Relaxed point defects in GeAsSe (Pnna)

Each is one defect in a periodic cell, named by the atoms that it adds and removes. Nearby atoms may have rearranged, and its site needn't be the most stable one. Unless it was free, the lattice is the bulk crystal's, which may come from another functional.

Br in place of one Se atom (As16BrGe16Se15, charge +1), loosely relaxed in r2SCAN+rVV10:
48
Lattice="10.1707 0 0 0 10.1881 0 0 0 11.9069" pbc="T T T"
Se 2.189 1.599 1.289
Se 7.246 1.587 1.314
Se 0.432 8.55 1.292
Se 5.533 8.545 1.329
As 9.75 4.192 1.491
As 3.003 5.945 1.492
As 7.992 5.923 1.501
As 4.729 4.191 1.556
Ge 1.288 0.01 2.78
Ge 6.355 0.005 2.815
Ge 8.997 7.734 2.794
Ge 3.598 2.535 2.969
Ge 8.665 2.546 2.965
Ge 1.318 4.986 3.011
Ge 4.062 7.627 2.966
Ge 6.35 5.088 3.183
As 4.649 0.841 4.418
As 9.779 0.875 4.383
As 2.915 9.272 4.393
As 8.036 9.301 4.426
Se 2.156 3.51 4.626
Br 0.307 6.615 4.573
Se 7.31 3.524 4.659
Se 5.424 6.667 4.666
Se 2.865 6.698 7.229
Se 7.948 6.674 7.231
Se 4.711 3.511 7.251
Se 9.791 3.498 7.266
As 2.155 0.927 7.507
As 7.239 0.921 7.508
As 5.487 9.348 7.496
As 0.411 9.351 7.497
Ge 3.784 5.111 8.716
Ge 8.874 5.107 8.729
Ge 6.117 2.575 8.939
Ge 1.488 7.666 8.915
Ge 6.569 7.66 8.908
Ge 1.036 2.57 8.951
Ge 3.81 0.024 9.106
Ge 8.898 0.022 9.101
As 2.112 4.279 10.348
As 7.195 4.273 10.35
As 0.363 6.001 10.319
As 5.446 5.996 10.314
Se 4.706 1.617 10.601
Se 9.788 1.609 10.607
Se 2.911 8.605 10.582
Se 7.997 8.597 10.567

Br in place of one Se atom (As16BrGe16Se15, charge -1), relaxed in r2SCAN+rVV10:
48
Lattice="10.1707 0 0 0 10.1881 0 0 0 11.9069" pbc="T T T"
Se 2.209 1.555 1.381
Se 7.17 1.617 1.364
As 8.017 5.825 1.389
Se 0.808 8.292 1.419
Se 5.298 8.708 1.38
As 4.683 4.19 1.631
As 9.82 4.205 1.579
As 2.942 5.972 1.649
Ge 8.514 8.323 1.695
Ge 1.31 10.098 2.84
Ge 6.311 0.034 2.928
Ge 8.692 2.51 2.969
Ge 3.562 2.562 3.05
Ge 6.426 5.101 3.116
Ge 4.032 7.643 3.09
Ge 1.241 5.105 3.209
As 8.107 9.049 4.147
As 9.708 0.731 4.347
As 4.645 0.927 4.519
As 2.944 9.316 4.533
Se 7.335 3.53 4.65
Se 2.14 3.52 4.71
Br 0.279 6.617 4.748
Se 5.526 6.667 4.661
Se 4.699 3.527 7.197
Se 9.834 3.518 7.29
Se 2.903 6.683 7.277
Se 8.04 6.693 7.289
As 7.263 0.888 7.399
As 5.505 9.312 7.415
As 2.118 0.899 7.498
As 0.402 9.299 7.524
Ge 3.817 5.081 8.743
Ge 6.155 2.566 8.828
Ge 8.924 5.103 8.79
Ge 6.559 7.645 8.895
Ge 3.841 0.006 9.03
Ge 1.046 2.548 8.975
Ge 1.522 7.653 8.964
Ge 8.863 0.022 9.078
As 7.204 4.217 10.341
As 5.476 5.961 10.336
As 2.153 4.237 10.39
As 0.419 5.982 10.391
Se 4.741 1.613 10.504
Se 9.752 1.608 10.604
Se 2.968 8.641 10.571
Se 7.862 8.699 10.597

Br in place of one Se atom (As16BrGe16Se15, atomic moments summing to 0.6 μB), loosely relaxed in r2SCAN+rVV10:
48
Lattice="10.1707 0 0 0 10.1881 0 0 0 11.9069" pbc="T T T"
Se 2.166 1.516 1.282
Se 7.303 1.597 1.289
As 3.142 5.855 1.343
Se 5.543 8.601 1.251
Se 0.448 8.436 1.379
As 4.798 4.082 1.51
As 9.83 4.177 1.472
As 8.045 5.894 1.49
Ge 6.344 0.037 2.767
Ge 4.103 7.576 2.841
Ge 1.297 10.131 2.807
Ge 8.747 2.539 2.936
Ge 8.987 7.665 2.902
Ge 3.547 2.53 2.951
Ge 1.347 5.218 2.962
Ge 6.393 5.019 3.119
As 2.973 9.197 4.345
As 4.635 0.832 4.376
As 9.784 0.848 4.383
As 7.98 9.333 4.385
Se 2.137 3.591 4.537
Se 7.357 3.489 4.629
Se 5.465 6.637 4.567
Br 0.021 6.729 4.845
Se 2.868 6.692 7.234
Se 4.697 3.518 7.292
Se 9.783 3.53 7.28
Se 7.871 6.662 7.281
As 7.215 0.938 7.521
As 2.159 0.958 7.515
As 0.417 9.383 7.496
As 5.477 9.354 7.521
Ge 3.777 5.13 8.754
Ge 8.849 5.115 8.764
Ge 1.479 7.677 8.905
Ge 1.027 2.596 8.96
Ge 6.105 2.584 8.981
Ge 6.546 7.681 8.961
Ge 3.794 0.036 9.123
Ge 8.893 0.035 9.096
As 0.348 6.032 10.333
As 2.089 4.302 10.374
As 7.181 4.284 10.403
As 5.431 6.011 10.365
Se 4.698 1.606 10.636
Se 9.769 1.629 10.604
Se 2.895 8.603 10.584
Se 8.023 8.613 10.583

Br in place of one Se atom (As16BrGe16Se15, charge +1), relaxed in HSE06:
48
Lattice="10.1707 0 0 0 10.1881 0 0 0 11.9069" pbc="T T T"
Se 2.164 1.612 1.309
Se 7.222 1.594 1.329
Se 0.449 8.531 1.308
Se 5.539 8.537 1.329
As 9.749 4.182 1.523
As 3.017 5.933 1.521
As 8.003 5.904 1.52
As 4.725 4.18 1.577
Ge 1.281 0.008 2.779
Ge 8.998 7.731 2.785
Ge 6.348 10.184 2.808
Ge 3.588 2.523 2.974
Ge 8.65 2.532 2.968
Ge 1.331 4.968 3.02
Ge 4.081 7.625 2.963
Ge 6.35 5.085 3.183
As 4.664 0.846 4.409
As 9.778 0.87 4.373
As 2.938 9.289 4.356
As 8.043 9.308 4.395
Br 0.317 6.616 4.526
Se 2.151 3.484 4.624
Se 7.291 3.509 4.642
Se 5.45 6.682 4.65
Se 4.698 3.502 7.268
Se 9.779 3.492 7.281
Se 2.885 6.715 7.253
Se 7.963 6.693 7.25
As 2.143 0.921 7.533
As 7.228 0.915 7.528
As 0.406 9.362 7.516
As 5.485 9.358 7.514
Ge 3.786 5.113 8.717
Ge 8.872 5.11 8.727
Ge 6.107 2.575 8.941
Ge 1.492 7.674 8.913
Ge 6.576 7.671 8.907
Ge 1.024 2.574 8.953
Ge 3.81 0.032 9.11
Ge 8.896 0.031 9.105
As 2.103 4.289 10.325
As 7.184 4.283 10.326
As 0.365 6.004 10.298
As 5.45 6.003 10.293
Se 4.693 1.633 10.591
Se 9.775 1.625 10.598
Se 2.926 8.596 10.562
Se 8.01 8.593 10.552

Br in place of one Se atom (As16BrGe16Se15, atomic moments summing to 0.6 μB), relaxed in HSE06:
48
Lattice="10.1707 0 0 0 10.1881 0 0 0 11.9069" pbc="T T T"
Se 2.155 1.525 1.293
Se 7.292 1.602 1.302
Se 5.558 8.589 1.258
As 3.154 5.84 1.362
Se 0.462 8.416 1.409
As 4.803 4.075 1.524
As 9.821 4.17 1.487
As 8.054 5.884 1.516
Ge 6.349 0.029 2.763
Ge 4.117 7.571 2.835
Ge 1.299 10.131 2.804
Ge 3.545 2.52 2.949
Ge 8.736 2.533 2.939
Ge 8.996 7.654 2.914
Ge 1.349 5.207 2.957
Ge 6.395 5.017 3.123
As 2.987 9.201 4.317
As 4.642 0.824 4.359
As 9.782 0.839 4.367
As 7.988 9.334 4.368
Se 2.133 3.577 4.518
Se 7.34 3.474 4.616
Se 5.478 6.646 4.552
Br 0.034 6.75 4.835
Se 4.684 3.509 7.305
Se 9.764 3.523 7.288
Se 2.884 6.709 7.253
Se 7.891 6.684 7.294
As 7.207 0.933 7.542
As 2.145 0.955 7.534
As 0.412 9.392 7.515
As 5.477 9.364 7.541
Ge 3.778 5.132 8.751
Ge 8.846 5.119 8.759
Ge 1.486 7.685 8.904
Ge 1.01 2.601 8.957
Ge 6.093 2.584 8.981
Ge 6.553 7.685 8.96
Ge 3.79 0.044 9.125
Ge 8.89 0.042 9.104
As 2.081 4.31 10.349
As 0.351 6.033 10.311
As 5.432 6.015 10.349
As 7.169 4.293 10.377
Se 4.68 1.625 10.625
Se 9.759 1.644 10.596
Se 2.906 8.6 10.57
Se 8.029 8.608 10.572

Br in place of one Se atom (As16BrGe16Se15, charge -1), relaxed in HSE06:
48
Lattice="10.1707 0 0 0 10.1881 0 0 0 11.9069" pbc="T T T"
Se 2.21 1.548 1.396
Se 7.153 1.617 1.392
As 8.023 5.832 1.421
Se 5.329 8.688 1.393
Se 0.816 8.264 1.455
As 9.808 4.207 1.604
As 4.686 4.178 1.669
As 2.969 5.949 1.668
Ge 8.524 8.34 1.687
Ge 1.313 10.088 2.836
Ge 6.318 0.021 2.937
Ge 8.685 2.509 2.973
Ge 3.559 2.538 3.063
Ge 6.434 5.105 3.131
Ge 4.037 7.647 3.08
Ge 1.256 5.092 3.206
As 8.121 9.067 4.137
As 9.715 0.733 4.325
As 4.652 0.907 4.515
As 2.952 9.32 4.513
Se 7.344 3.533 4.646
Se 5.535 6.689 4.643
Se 2.129 3.494 4.696
Br 0.312 6.603 4.725
Se 4.669 3.515 7.221
Se 9.807 3.501 7.305
Se 2.91 6.697 7.284
Se 8.033 6.697 7.267
As 7.237 0.891 7.445
As 5.494 9.324 7.421
As 2.114 0.898 7.533
As 0.401 9.316 7.516
Ge 3.801 5.089 8.741
Ge 6.129 2.58 8.847
Ge 8.899 5.108 8.767
Ge 1.524 7.67 8.946
Ge 6.572 7.658 8.868
Ge 3.847 0.012 9.041
Ge 1.027 2.557 8.983
Ge 8.875 0.029 9.074
As 7.199 4.227 10.329
As 0.408 5.987 10.34
As 5.488 5.972 10.293
As 2.134 4.252 10.375
Se 4.726 1.625 10.512
Se 9.741 1.615 10.599
Se 2.973 8.632 10.554
Se 7.895 8.676 10.559

One interstitial H atom (As16Ge16HSe16, charge +1), loosely relaxed in r2SCAN+rVV10:
49
Lattice="10.1707 0 0 0 10.1881 0 0 0 11.9069" pbc="T T T"
Se 0.361 8.572 1.244
Se 2.169 1.587 1.291
Se 7.264 1.577 1.312
Se 5.463 8.556 1.273
As 2.977 5.9 1.525
As 8.056 5.894 1.522
As 4.73 4.182 1.553
As 9.799 4.167 1.564
Ge 1.264 10.157 2.748
Ge 6.357 10.152 2.771
Ge 4.048 7.601 2.934
Ge 9.133 7.606 2.912
Ge 3.603 2.513 2.952
Ge 8.681 2.511 2.985
Ge 1.293 5.065 3.142
Ge 6.381 5.072 3.157
As 2.919 9.263 4.347
As 4.674 0.829 4.373
As 9.777 0.823 4.382
As 8.021 9.257 4.358
Se 2.229 3.495 4.634
Se 0.375 6.68 4.596
Se 5.452 6.674 4.623
Se 7.286 3.486 4.65
H 2.438 1.281 6.551
Se 4.654 3.474 7.243
Se 9.796 3.529 7.22
Se 2.852 6.692 7.23
Se 8.045 6.756 7.223
As 5.501 9.344 7.419
As 7.238 0.936 7.465
As 0.314 9.269 7.484
As 2.029 0.786 7.902
Ge 3.778 5.104 8.708
Ge 8.884 5.132 8.715
Ge 6.109 2.583 8.905
Ge 1.479 7.637 8.921
Ge 6.583 7.668 8.873
Ge 0.939 2.695 8.999
Ge 8.841 0.028 9.104
Ge 3.986 10.116 9.187
As 7.186 4.287 10.311
As 5.446 6.012 10.279
As 2.11 4.315 10.39
As 0.338 6.02 10.358
Se 4.74 1.619 10.618
Se 9.753 1.618 10.61
Se 2.892 8.598 10.602
Se 7.928 8.637 10.585

One interstitial H atom (As16Ge16HSe16, charge -1), relaxed in r2SCAN+rVV10:
49
Lattice="10.1707 0 0 0 10.1881 0 0 0 11.9069" pbc="T T T"
H 0.31 5.74 0.609
Se 5.477 8.649 1.248
Se 2.07 1.522 1.391
Se 7.448 1.568 1.407
As 9.942 4.462 1.357
Se 0.31 8.558 1.373
As 3.078 5.89 1.509
As 4.753 4.101 1.578
As 7.977 5.9 1.618
Ge 6.408 0.007 2.792
Ge 4.126 7.608 2.901
Ge 1.199 10.113 2.927
Ge 3.549 2.487 2.979
Ge 9.07 7.57 3.021
Ge 1.342 5.126 3.109
Ge 8.871 2.563 3.171
Ge 6.398 4.906 3.233
As 4.675 0.83 4.388
As 2.971 9.193 4.39
As 7.925 9.169 4.454
As 9.697 0.674 4.593
Se 2.182 3.522 4.633
Se 5.473 6.609 4.594
Se 0.387 6.648 4.652
Se 7.106 3.274 4.762
Se 9.783 3.477 7.213
Se 7.924 6.639 7.195
Se 3.044 6.715 7.194
Se 4.743 3.512 7.283
As 2.224 0.957 7.444
As 0.475 9.383 7.375
As 7.257 0.924 7.497
As 5.52 9.338 7.493
Ge 3.842 5.123 8.744
Ge 8.886 5.092 8.688
Ge 1.556 7.692 8.787
Ge 1.065 2.585 8.882
Ge 6.602 7.646 8.905
Ge 8.966 0.002 9.03
Ge 6.155 2.567 8.962
Ge 3.836 0.034 9.089
As 0.406 6.062 10.197
As 2.112 4.3 10.306
As 7.251 4.265 10.371
As 5.5 5.994 10.356
Se 9.851 1.588 10.548
Se 2.902 8.617 10.542
Se 8.079 8.584 10.523
Se 4.727 1.606 10.615

One interstitial H atom (As16Ge16HSe16, atomic moments summing to 0.6 μB), loosely relaxed in r2SCAN+rVV10:
49
Lattice="10.1707 0 0 0 10.1881 0 0 0 11.9069" pbc="T T T"
H 0.067 4.916 0.145
Se 7.292 1.556 1.342
Se 0.344 8.589 1.338
Se 5.491 8.566 1.306
Se 2.1 1.571 1.357
As 3.015 5.915 1.495
As 4.72 4.145 1.563
As 9.73 4.318 1.565
As 7.96 6.007 1.552
Ge 6.355 10.172 2.816
Ge 4.063 7.602 2.948
Ge 1.241 10.149 2.876
Ge 8.734 2.436 3.048
Ge 3.55 2.522 2.985
Ge 9.089 7.635 2.989
Ge 1.311 5.141 3.102
Ge 6.363 5.04 3.169
As 4.654 0.848 4.404
As 2.946 9.233 4.412
As 7.95 9.216 4.458
As 9.731 0.733 4.551
Se 2.135 3.529 4.619
Se 5.438 6.633 4.639
Se 0.362 6.671 4.626
Se 7.299 3.488 4.672
Se 2.957 6.733 7.224
Se 4.785 3.537 7.255
Se 9.847 3.53 7.272
Se 8.063 6.687 7.269
As 0.482 9.394 7.416
As 2.246 0.941 7.472
As 7.281 0.949 7.509
As 5.559 9.348 7.495
Ge 3.865 5.148 8.707
Ge 8.939 5.097 8.786
Ge 1.123 2.576 8.91
Ge 1.52 7.695 8.889
Ge 6.662 7.681 8.918
Ge 6.168 2.593 8.958
Ge 3.872 0.023 9.1
Ge 8.979 0.043 9.057
As 2.24 4.238 10.323
As 5.522 6.016 10.315
As 7.248 4.27 10.397
As 0.478 5.946 10.359
Se 4.751 1.62 10.608
Se 9.88 1.622 10.574
Se 2.944 8.631 10.577
Se 8.1 8.63 10.562

One interstitial Li atom (As16Ge16LiSe16, charge +1), relaxed in r2SCAN+rVV10:
49
Lattice="10.1707 0 0 0 10.1881 0 0 0 11.9069" pbc="T T T"
Li 3.829 10.183 0.395
Se 7.258 1.556 1.336
Se 0.397 8.588 1.316
Se 2.164 1.604 1.393
Se 5.491 8.544 1.371
As 8.059 5.912 1.54
As 4.713 4.194 1.599
As 9.802 4.192 1.565
As 2.961 5.912 1.556
Ge 1.25 10.154 2.864
Ge 6.386 10.178 2.869
Ge 8.675 2.537 2.987
Ge 4.023 7.574 3.027
Ge 9.137 7.61 2.96
Ge 3.62 2.561 3.068
Ge 1.278 5.076 3.179
Ge 6.388 5.081 3.18
As 9.743 0.862 4.434
As 8.035 9.248 4.436
As 2.927 9.259 4.442
As 4.681 0.839 4.457
Se 0.366 6.679 4.648
Se 2.168 3.498 4.692
Se 7.291 3.494 4.669
Se 5.482 6.675 4.67
Se 4.741 3.543 7.213
Se 2.86 6.668 7.201
Se 7.984 6.691 7.249
Se 9.777 3.51 7.269
As 2.085 0.91 7.431
As 5.549 9.347 7.428
As 7.276 0.933 7.499
As 0.356 9.323 7.48
Ge 3.792 5.108 8.708
Ge 8.877 5.109 8.751
Ge 3.806 0.019 8.937
Ge 1.032 2.565 8.932
Ge 6.156 2.615 8.886
Ge 1.447 7.621 8.857
Ge 6.573 7.663 8.905
Ge 8.893 0.017 9.128
As 2.125 4.262 10.342
As 0.379 5.991 10.34
As 5.444 5.996 10.312
As 7.192 4.272 10.372
Se 3.017 8.545 10.442
Se 4.568 1.692 10.453
Se 9.819 1.597 10.615
Se 7.951 8.622 10.596

One interstitial Li atom (As16Ge16LiSe16, charge -1), relaxed in r2SCAN+rVV10:
49
Lattice="10.1707 0 0 0 10.1881 0 0 0 11.9069" pbc="T T T"
Li 3.771 10.175 0.406
Se 7.063 1.576 1.301
As 9.69 4.302 1.258
As 7.96 6.021 1.433
Se 5.452 8.571 1.406
Se 0.352 8.674 1.383
Se 2.085 1.536 1.476
As 3.018 5.897 1.499
As 4.706 4.105 1.581
Ge 8.844 2.42 2.815
Ge 6.353 0.02 2.905
Ge 1.177 5.059 2.939
Ge 9.061 7.623 2.938
Ge 4.02 7.534 3.042
Ge 3.565 2.533 3.089
Ge 6.433 5.012 3.106
Ge 1.188 10.133 3.061
As 4.637 0.831 4.505
Se 0.316 6.589 4.537
As 2.941 9.184 4.516
As 7.952 9.187 4.477
Se 2.03 3.545 4.584
Se 7.443 3.477 4.551
Se 5.466 6.547 4.64
As 9.672 0.747 4.695
As 0.438 9.444 7.191
Se 4.763 3.66 7.251
Se 8.116 6.634 7.345
Se 2.703 6.688 7.324
As 2.179 0.989 7.369
As 7.275 1.013 7.437
Se 9.81 3.577 7.391
As 5.596 9.365 7.394
Ge 3.746 5.175 8.774
Ge 3.835 0.008 8.906
Ge 8.98 0.021 8.919
Ge 6.17 2.66 8.886
Ge 6.631 7.688 8.88
Ge 1.112 2.546 8.952
Ge 8.978 5.127 8.988
Ge 1.27 7.745 9.034
As 5.448 6.088 10.327
Se 4.615 1.667 10.435
As 2.221 4.155 10.443
As 7.136 4.301 10.441
Se 3.172 8.552 10.471
Se 8.057 8.678 10.501
Se 9.888 1.483 10.552
As 0.486 5.878 10.64

One interstitial Li atom (As16Ge16LiSe16, charge -3), relaxed in r2SCAN+rVV10:
49
Lattice="10.1707 0 0 0 10.1881 0 0 0 11.9069" pbc="T T T"
Li 3.687 0.027 0.398
As 4.603 4.332 1.282
As 9.681 4.311 1.263
Se 2.011 1.597 1.42
Se 7.004 1.595 1.378
As 2.899 6.092 1.419
As 7.991 6.087 1.388
Se 0.303 8.746 1.38
Se 5.41 8.681 1.457
Ge 8.783 2.483 2.843
Ge 1.208 5.079 2.902
Ge 6.321 5.081 2.904
Ge 9.06 7.653 2.936
Ge 1.185 0.03 3.046
Ge 3.76 2.536 2.955
Ge 3.948 7.609 3.024
Ge 6.276 0.077 3.065
Se 2.133 3.576 4.473
Se 7.283 3.577 4.453
Se 5.407 6.545 4.548
Se 0.291 6.57 4.512
As 2.878 9.202 4.538
As 7.986 9.211 4.493
As 9.662 0.809 4.708
As 4.578 0.768 4.774
As 0.442 9.395 7.172
As 5.635 9.375 7.167
Se 4.814 3.668 7.337
As 2.165 0.942 7.377
As 7.307 0.969 7.405
Se 9.856 3.602 7.39
Se 2.87 6.624 7.432
Se 8.04 6.611 7.44
Ge 3.908 10.111 8.799
Ge 1.118 2.519 8.94
Ge 6.232 2.579 8.891
Ge 8.973 10.138 8.919
Ge 3.856 5.116 8.969
Ge 8.957 5.1 9.004
Ge 1.337 7.708 9.03
Ge 6.472 7.672 9.016
Se 4.679 1.549 10.392
Se 9.893 1.455 10.528
As 2.196 4.089 10.478
As 7.264 4.097 10.502
Se 3.242 8.521 10.472
Se 8.16 8.606 10.541
As 0.5 5.858 10.62
As 5.56 5.865 10.619

One interstitial Li atom (As16Ge16LiSe16, charge -2, atomic moments summing to 0.6 μB), relaxed in r2SCAN+rVV10:
49
Lattice="10.1707 0 0 0 10.1881 0 0 0 11.9069" pbc="T T T"
Li 3.724 10.173 0.397
Se 7.038 1.593 1.329
As 9.694 4.311 1.272
As 4.649 4.243 1.432
As 7.974 6.049 1.4
Se 5.439 8.618 1.43
Se 0.325 8.694 1.376
Se 2.049 1.557 1.455
As 2.955 6.012 1.462
Ge 8.82 2.449 2.831
Ge 1.198 5.078 2.928
Ge 9.053 7.629 2.931
Ge 6.315 0.056 2.973
Ge 3.651 2.549 3.019
Ge 6.381 5.046 3.004
Ge 3.995 7.573 3.037
Ge 1.181 10.16 3.057
Se 7.358 3.519 4.501
Se 2.088 3.566 4.536
Se 0.294 6.582 4.529
As 2.93 9.207 4.52
As 7.97 9.204 4.473
As 4.612 0.821 4.625
Se 5.447 6.545 4.597
As 9.672 0.775 4.713
As 0.438 9.433 7.174
Se 4.789 3.655 7.293
As 5.619 9.358 7.301
As 2.175 0.971 7.375
As 7.281 0.988 7.416
Se 9.837 3.581 7.391
Se 8.076 6.615 7.401
Se 2.79 6.653 7.376
Ge 8.975 0 8.917
Ge 6.194 2.611 8.894
Ge 3.807 5.143 8.866
Ge 6.561 7.672 8.949
Ge 3.867 10.149 8.858
Ge 1.119 2.535 8.953
Ge 8.969 5.1 9.002
Ge 1.293 7.724 9.018
Se 4.641 1.604 10.419
Se 9.892 1.476 10.549
As 2.209 4.131 10.458
As 7.193 4.196 10.472
As 5.503 5.976 10.474
Se 3.197 8.525 10.467
Se 8.095 8.656 10.517
As 0.489 5.871 10.63

One interstitial Li atom (As16Ge16LiSe16, atomic moments summing to 0.6 μB), relaxed in r2SCAN+rVV10:
49
Lattice="10.1707 0 0 0 10.1881 0 0 0 11.9069" pbc="T T T"
Li 3.755 10.153 0.393
Se 7.174 1.565 1.335
Se 0.382 8.613 1.333
Se 2.12 1.579 1.422
As 9.752 4.241 1.414
Se 5.457 8.564 1.372
As 2.998 5.899 1.532
As 8.009 5.948 1.479
As 4.708 4.141 1.586
Ge 8.738 2.504 2.925
Ge 9.089 7.617 2.935
Ge 1.216 10.14 2.938
Ge 6.362 10.183 2.89
Ge 4.02 7.561 3.031
Ge 3.581 2.545 3.079
Ge 1.222 5.075 3.058
Ge 6.396 5.052 3.14
As 4.642 0.824 4.477
As 9.703 0.818 4.525
As 2.91 9.216 4.476
As 8.002 9.224 4.453
Se 2.087 3.525 4.636
Se 7.353 3.508 4.625
Se 0.331 6.643 4.587
Se 5.477 6.629 4.653
Se 4.753 3.587 7.236
Se 2.78 6.657 7.245
Se 9.799 3.535 7.343
Se 8.061 6.661 7.302
As 2.126 0.948 7.4
As 0.398 9.376 7.362
As 5.592 9.367 7.408
As 7.3 0.98 7.482
Ge 3.779 5.138 8.739
Ge 3.833 0.026 8.912
Ge 6.168 2.638 8.895
Ge 8.927 5.111 8.877
Ge 1.37 7.662 8.924
Ge 6.614 7.683 8.893
Ge 1.087 2.558 8.955
Ge 8.948 0.027 9.051
As 5.447 6.05 10.316
As 2.184 4.218 10.404
As 7.158 4.294 10.417
Se 3.1 8.545 10.428
Se 4.606 1.674 10.458
As 0.433 5.926 10.49
Se 9.864 1.553 10.605
Se 8.01 8.648 10.562

One interstitial Ag atom (AgAs16Ge16Se16, charge +1), relaxed in r2SCAN+rVV10:
49
Lattice="10.1707 0 0 0 10.1881 0 0 0 11.9069" pbc="T T T"
Ag 3.643 10.101 0.574
Se 0.405 8.644 1.347
Se 7.263 1.631 1.355
Se 2.078 1.718 1.441
Se 5.539 8.573 1.408
As 4.706 4.247 1.599
As 9.806 4.255 1.585
As 2.978 5.992 1.584
As 8.054 5.957 1.554
Ge 1.232 0.021 2.913
Ge 6.387 0.07 2.889
Ge 8.684 2.597 3.012
Ge 9.125 7.663 2.972
Ge 3.603 2.64 3.091
Ge 4.044 7.633 3.076
Ge 6.381 5.12 3.19
Ge 1.279 5.159 3.191
As 8.032 9.311 4.448
As 4.676 0.917 4.467
As 9.735 0.926 4.479
As 2.935 9.327 4.473
Se 2.155 3.58 4.713
Se 7.295 3.553 4.691
Se 0.353 6.743 4.668
Se 5.512 6.721 4.697
Se 4.729 3.548 7.22
Se 2.842 6.646 7.165
Se 8.032 6.72 7.241
Se 9.805 3.529 7.298
As 2.125 0.963 7.444
As 5.595 9.398 7.392
As 7.323 0.989 7.488
As 0.391 9.373 7.477
Ge 3.8 5.132 8.704
Ge 8.905 5.143 8.763
Ge 1.461 7.639 8.825
Ge 3.863 0.053 8.922
Ge 6.176 2.645 8.884
Ge 6.6 7.702 8.87
Ge 1.069 2.599 8.963
Ge 8.924 0.056 9.124
As 0.402 6.034 10.348
As 5.457 6.05 10.287
As 2.151 4.308 10.367
As 7.197 4.321 10.358
Se 3.092 8.518 10.373
Se 4.663 1.665 10.475
Se 9.857 1.612 10.634
Se 7.965 8.656 10.577

One interstitial Ag atom (AgAs16Ge16Se16, charge +3), loosely relaxed in r2SCAN+rVV10:
49
Lattice="10.1707 0 0 0 10.1881 0 0 0 11.9069" pbc="T T T"
Ag 4.498 0.216 0.428
Se 7.316 1.339 1.314
Se 0.445 8.47 1.338
Se 2.275 1.467 1.357
Se 5.589 8.351 1.517
As 4.721 4.131 1.594
As 9.784 4.141 1.579
As 2.98 5.864 1.591
As 8.056 5.874 1.558
Ge 1.316 10.051 2.859
Ge 8.677 2.438 2.952
Ge 9.163 7.537 3
Ge 6.462 10.056 2.977
Ge 3.668 2.473 3.066
Ge 4.018 7.457 3.146
Ge 1.287 4.992 3.174
Ge 6.384 4.991 3.188
As 9.832 0.836 4.413
As 4.737 0.789 4.505
As 2.962 9.221 4.483
As 8.145 9.205 4.507
Se 7.25 3.337 4.625
Se 2.152 3.372 4.658
Se 0.377 6.569 4.672
Se 5.477 6.511 4.759
Se 9.712 3.659 7.241
Se 2.889 6.78 7.207
Se 4.751 3.648 7.268
Se 7.977 6.866 7.319
As 2.033 1.004 7.414
As 7.272 1.038 7.511
As 0.31 9.418 7.479
As 5.521 9.461 7.463
Ge 3.804 5.245 8.739
Ge 8.852 5.235 8.777
Ge 1.459 7.751 8.845
Ge 3.743 0.133 8.924
Ge 0.991 2.717 8.873
Ge 6.196 2.725 8.915
Ge 6.543 7.805 8.967
Ge 8.887 0.153 9.146
As 2.091 4.385 10.315
As 0.37 6.133 10.317
Se 4.418 1.905 10.395
As 7.184 4.39 10.418
As 5.435 6.117 10.362
Se 2.889 8.75 10.484
Se 9.854 1.732 10.605
Se 7.89 8.825 10.666

One interstitial Ag atom (AgAs16Ge16Se16, charge -1), relaxed in r2SCAN+rVV10:
49
Lattice="10.1707 0 0 0 10.1881 0 0 0 11.9069" pbc="T T T"
Ag 3.434 10.001 0.557
Se 7.093 1.626 1.298
As 9.712 4.379 1.286
As 7.969 6.076 1.446
Se 0.387 8.72 1.418
Se 1.985 1.668 1.547
Se 5.481 8.59 1.46
As 4.689 4.18 1.609
As 3.023 5.988 1.554
Ge 8.868 2.47 2.821
Ge 6.364 0.098 2.911
Ge 1.184 5.128 2.982
Ge 9.059 7.679 2.952
Ge 1.171 0.001 3.125
Ge 3.56 2.605 3.119
Ge 6.439 5.068 3.12
Ge 4.041 7.59 3.118
As 4.677 0.93 4.524
Se 7.437 3.51 4.544
As 7.952 9.248 4.485
As 2.978 9.289 4.543
Se 2.058 3.629 4.635
Se 0.286 6.641 4.571
As 9.664 0.808 4.749
Se 5.496 6.588 4.686
As 0.458 9.51 7.174
Se 4.758 3.656 7.261
Se 2.703 6.662 7.288
As 5.646 9.41 7.342
As 2.202 1.048 7.386
As 7.313 1.071 7.424
Se 9.842 3.608 7.414
Se 8.158 6.672 7.351
Ge 3.772 5.2 8.77
Ge 3.9 0.049 8.866
Ge 9.011 0.09 8.917
Ge 6.175 2.674 8.893
Ge 6.665 7.745 8.855
Ge 1.153 2.601 8.983
Ge 8.99 5.152 8.999
Ge 1.253 7.753 8.956
As 5.482 6.137 10.301
Se 3.217 8.506 10.334
As 7.143 4.323 10.431
Se 4.726 1.605 10.469
As 2.248 4.222 10.463
Se 8.085 8.732 10.478
Se 9.92 1.533 10.57
As 0.498 5.933 10.633

One interstitial Ag atom (AgAs16Ge16Se16, charge -3), relaxed in r2SCAN+rVV10:
49
Lattice="10.1707 0 0 0 10.1881 0 0 0 11.9069" pbc="T T T"
Ag 3.355 10.035 0.522
As 4.611 4.364 1.287
As 9.704 4.352 1.283
Se 7.011 1.636 1.375
As 8.006 6.112 1.392
Se 0.31 8.8 1.415
Se 1.934 1.705 1.524
As 2.921 6.143 1.454
Se 5.459 8.691 1.505
Ge 8.817 2.488 2.844
Ge 1.222 5.13 2.929
Ge 6.342 5.091 2.912
Ge 9.051 7.691 2.95
Ge 3.76 2.596 2.997
Ge 1.168 0.057 3.125
Ge 6.29 0.138 3.076
Ge 3.99 7.631 3.075
Se 7.313 3.583 4.455
Se 2.157 3.658 4.525
Se 0.283 6.616 4.531
As 7.978 9.247 4.513
Se 5.44 6.536 4.584
As 2.912 9.238 4.568
As 4.598 0.822 4.786
As 9.659 0.837 4.786
As 5.702 9.406 7.142
As 0.476 9.424 7.183
Se 4.817 3.685 7.343
As 2.199 0.978 7.392
As 7.357 1.021 7.405
Se 9.902 3.623 7.421
Se 2.856 6.598 7.409
Se 8.098 6.636 7.46
Ge 3.974 10.137 8.769
Ge 6.238 2.594 8.896
Ge 9.006 10.174 8.928
Ge 1.169 2.547 8.973
Ge 3.877 5.141 8.975
Ge 8.985 5.114 9.03
Ge 1.341 7.707 9.004
Ge 6.511 7.701 9.01
Se 4.775 1.492 10.418
Se 3.318 8.451 10.366
Se 9.934 1.475 10.545
As 2.235 4.126 10.512
As 7.283 4.108 10.505
Se 8.184 8.644 10.544
As 0.523 5.887 10.646
As 5.591 5.891 10.619
